Relaxed crystal structures

PmRhBi (Pnma), relaxed in r2SCAN:
{"group": "Pnma", "cell": {"a": 7.428, "b": 4.729, "c": 8.006}, "sites": [["Pm", "4c", 0.0135, 0.25, 0.1995], ["Rh", "4c", 0.2963, 0.25, 0.9206], ["Bi", "4c", 0.1863, 0.25, 0.5913]]}

PmPd2Bi (Fm-3m), relaxed in r2SCAN:
{"group": "Fm-3m", "cell": {"a": 6.98}, "sites": [["Pm", "4a", 0, 0, 0], ["Bi", "4b", 0.5, 0.5, 0.5], ["Pd", "8c", 0.25, 0.25, 0.25]]}

PmPtBi (F-43m), relaxed in r2SCAN:
{"group": "F-43m", "cell": {"a": 6.801}, "sites": [["Pm", "4a", 0, 0, 0], ["Bi", "4b", 0.5, 0.5, 0.5], ["Pt", "4c", 0.25, 0.25, 0.25]]}

PmRhIn5 (P4/mmm), relaxed in r2SCAN:
{"group": "P4/mmm", "cell": {"a": 4.65, "c": 7.552}, "sites": [["Pm", "1a", 0, 0, 0], ["Rh", "1b", 0, 0, 0.5], ["In", "1c", 0.5, 0.5, 0], ["In", "4i", 0, 0.5, 0.305]]}

PmPd6Bi (Fm-3m), relaxed in r2SCAN:
{"group": "Fm-3m", "cell": {"a": 8.244}, "sites": [["Pm", "4a", 0, 0, 0], ["Bi", "4b", 0.5, 0.5, 0.5], ["Pd", "24d", 0, 0.25, 0.25]]}

PmRh6BBi (F-43m), relaxed in r2SCAN:
{"group": "F-43m", "cell": {"a": 8.207}, "sites": [["Pm", "4a", 0, 0, 0], ["Bi", "4b", 0.5, 0.5, 0.5], ["B", "4c", 0.25, 0.25, 0.25], ["Rh", "24g", 0.5055, 0.25, 0.25]]}

PmPt6Bi (Fm-3m), relaxed in r2SCAN:
{"group": "Fm-3m", "cell": {"a": 8.29}, "sites": [["Pm", "4a", 0, 0, 0], ["Bi", "4b", 0.5, 0.5, 0.5], ["Pt", "24d", 0, 0.25, 0.25]]}

Pt3Bi (Pm-3m), relaxed in r2SCAN:
{"group": "Pm-3m", "cell": {"a": 4.141}, "sites": [["Bi", "1a", 0, 0, 0], ["Pt", "3c", 0, 0.5, 0.5]]}

PmPd6Bi (P4/mmm), relaxed in r2SCAN:
{"group": "P4/mmm", "cell": {"a": 4.128, "c": 8.236}, "sites": [["Pm", "1a", 0, 0, 0], ["Bi", "1b", 0, 0, 0.5], ["Pd", "1c", 0.5, 0.5, 0], ["Pd", "1d", 0.5, 0.5, 0.5], ["Pd", "4i", 0, 0.5, 0.2542]]}

PmRh4Bi (F-43m), relaxed in r2SCAN:
{"group": "F-43m", "cell": {"a": 7.547}, "sites": [["Pm", "4a", 0, 0, 0], ["Bi", "4c", 0.25, 0.25, 0.25], ["Rh", "16e", 0.6241, 0.6241, 0.6241]]}

PmPd6Bi (Fm-3m), relaxed in PBEsol:
{"group": "Fm-3m", "cell": {"a": 8.165}, "sites": [["Pm", "4a", 0, 0, 0], ["Bi", "4b", 0.5, 0.5, 0.5], ["Pd", "24d", 0, 0.25, 0.25]]}
